Relaxed structures: Zr(0001) on Sr-ended SrHfO3(010) (orthorhombic perovskite structure)

The metal film is strained to fit the substrate, and the learned potential PET-MAD placed it. DFT then relaxed the substrate's upper half and the film's two nearest planes, with the rest of the film rigid.

The substrate's slab alone (16 Hf, 48 O and 16 Sr atoms), relaxed in r2SCAN+rVV10:
80
Lattice="11.5074 0 0 0 11.5621 0 0 0 27.9991" pbc="T T F"
O 1.549 1.549 5.503
O 7.303 1.549 5.503
O 1.328 4.439 5.5
O 7.082 4.439 5.5
O 1.549 7.33 5.503
O 7.303 7.33 5.503
O 1.328 10.22 5.5
O 7.082 10.22 5.5
Hf 0.057 2.867 5.801
Hf 5.81 2.867 5.801
Hf 2.821 5.758 5.801
Hf 8.574 5.758 5.801
Hf 0.057 8.648 5.801
Hf 5.81 8.648 5.801
Hf 2.821 11.539 5.801
Hf 8.574 11.539 5.801
O 4.392 1.367 6.042
O 10.146 1.367 6.042
O 4.238 4.258 6.043
O 9.992 4.258 6.043
O 4.392 7.149 6.042
O 10.146 7.149 6.042
O 4.238 10.039 6.043
O 9.992 10.039 6.043
O 2.471 0.087 7.725
O 8.225 0.087 7.725
Sr 2.909 2.738 7.725
Sr 8.663 2.738 7.725
O 0.405 2.977 7.725
O 6.159 2.977 7.725
Sr 5.721 5.629 7.725
Sr 11.475 5.629 7.725
O 2.471 5.868 7.725
O 8.225 5.868 7.725
Sr 2.909 8.519 7.725
Sr 8.663 8.519 7.725
O 0.405 8.758 7.725
O 6.159 8.758 7.725
Sr 5.721 11.41 7.725
Sr 11.475 11.41 7.725
O 4.568 1.203 9.552
O 10.322 1.203 9.552
O 4.065 4.093 9.552
O 9.819 4.093 9.552
O 4.568 6.984 9.552
O 10.322 6.984 9.552
O 4.065 9.874 9.552
O 9.819 9.874 9.552
Hf 2.861 0.028 9.819
Hf 8.615 0.028 9.819
Hf 0.018 2.92 9.819
Hf 5.771 2.92 9.819
Hf 2.861 5.809 9.819
Hf 8.615 5.809 9.819
Hf 0.018 8.701 9.819
Hf 5.771 8.701 9.819
O 1.714 1.732 10.037
O 7.467 1.732 10.037
O 1.167 4.623 10.038
O 6.921 4.623 10.038
O 1.714 7.513 10.037
O 7.467 7.513 10.037
O 1.167 10.404 10.038
O 6.921 10.404 10.038
Sr 5.637 0.222 11.658
Sr 11.39 0.222 11.658
Sr 2.996 3.112 11.658
Sr 8.75 3.112 11.658
Sr 5.637 6.003 11.658
Sr 11.39 6.003 11.658
Sr 2.996 8.893 11.658
Sr 8.75 8.893 11.658
O 5.417 2.755 11.811
O 11.17 2.755 11.811
O 3.219 5.645 11.81
O 8.973 5.645 11.81
O 5.417 8.536 11.811
O 11.171 8.536 11.811
O 3.219 11.426 11.81
O 8.973 11.426 11.81

The strained film alone (60 Zr atoms), relaxed in r2SCAN+rVV10:
60
Lattice="11.5074 0 0 0 11.5621 0 0 0 27.9991" pbc="T T F"
Zr 2.223 0.765 13.987
Zr 10.662 1.536 13.987
Zr 7.593 2.307 13.987
Zr 4.524 3.078 13.987
Zr 1.456 3.849 13.987
Zr 9.894 4.62 13.987
Zr 6.826 5.39 13.987
Zr 3.757 6.161 13.987
Zr 0.688 6.932 13.987
Zr 9.127 7.703 13.987
Zr 6.058 8.474 13.987
Zr 2.99 9.244 13.987
Zr 11.429 10.015 13.987
Zr 8.36 10.786 13.987
Zr 5.291 11.557 13.987
Zr 7.027 0.568 16.43
Zr 3.959 1.339 16.43
Zr 0.89 2.11 16.43
Zr 9.329 2.881 16.43
Zr 6.26 3.652 16.43
Zr 3.192 4.423 16.43
Zr 0.123 5.193 16.43
Zr 8.562 5.964 16.43
Zr 5.493 6.735 16.43
Zr 2.425 7.506 16.43
Zr 10.863 8.277 16.43
Zr 7.795 9.047 16.43
Zr 4.726 9.818 16.43
Zr 1.657 10.589 16.43
Zr 10.096 11.36 16.43
Zr 2.261 0.705 19.105
Zr 10.7 1.476 19.105
Zr 7.632 2.247 19.105
Zr 4.563 3.017 19.105
Zr 1.494 3.788 19.105
Zr 9.933 4.559 19.105
Zr 6.864 5.33 19.105
Zr 3.796 6.101 19.105
Zr 0.727 6.871 19.105
Zr 9.166 7.642 19.105
Zr 6.097 8.413 19.105
Zr 3.029 9.184 19.105
Zr 11.467 9.955 19.105
Zr 8.399 10.725 19.105
Zr 5.33 11.496 19.105
Zr 7.12 0.448 21.674
Zr 4.052 1.219 21.674
Zr 0.983 1.99 21.674
Zr 9.422 2.76 21.674
Zr 6.353 3.531 21.674
Zr 3.284 4.302 21.674
Zr 0.216 5.073 21.674
Zr 8.655 5.844 21.674
Zr 5.586 6.614 21.674
Zr 2.517 7.385 21.674
Zr 10.956 8.156 21.674
Zr 7.887 8.927 21.674
Zr 4.819 9.698 21.674
Zr 1.75 10.469 21.674
Zr 10.189 11.239 21.674
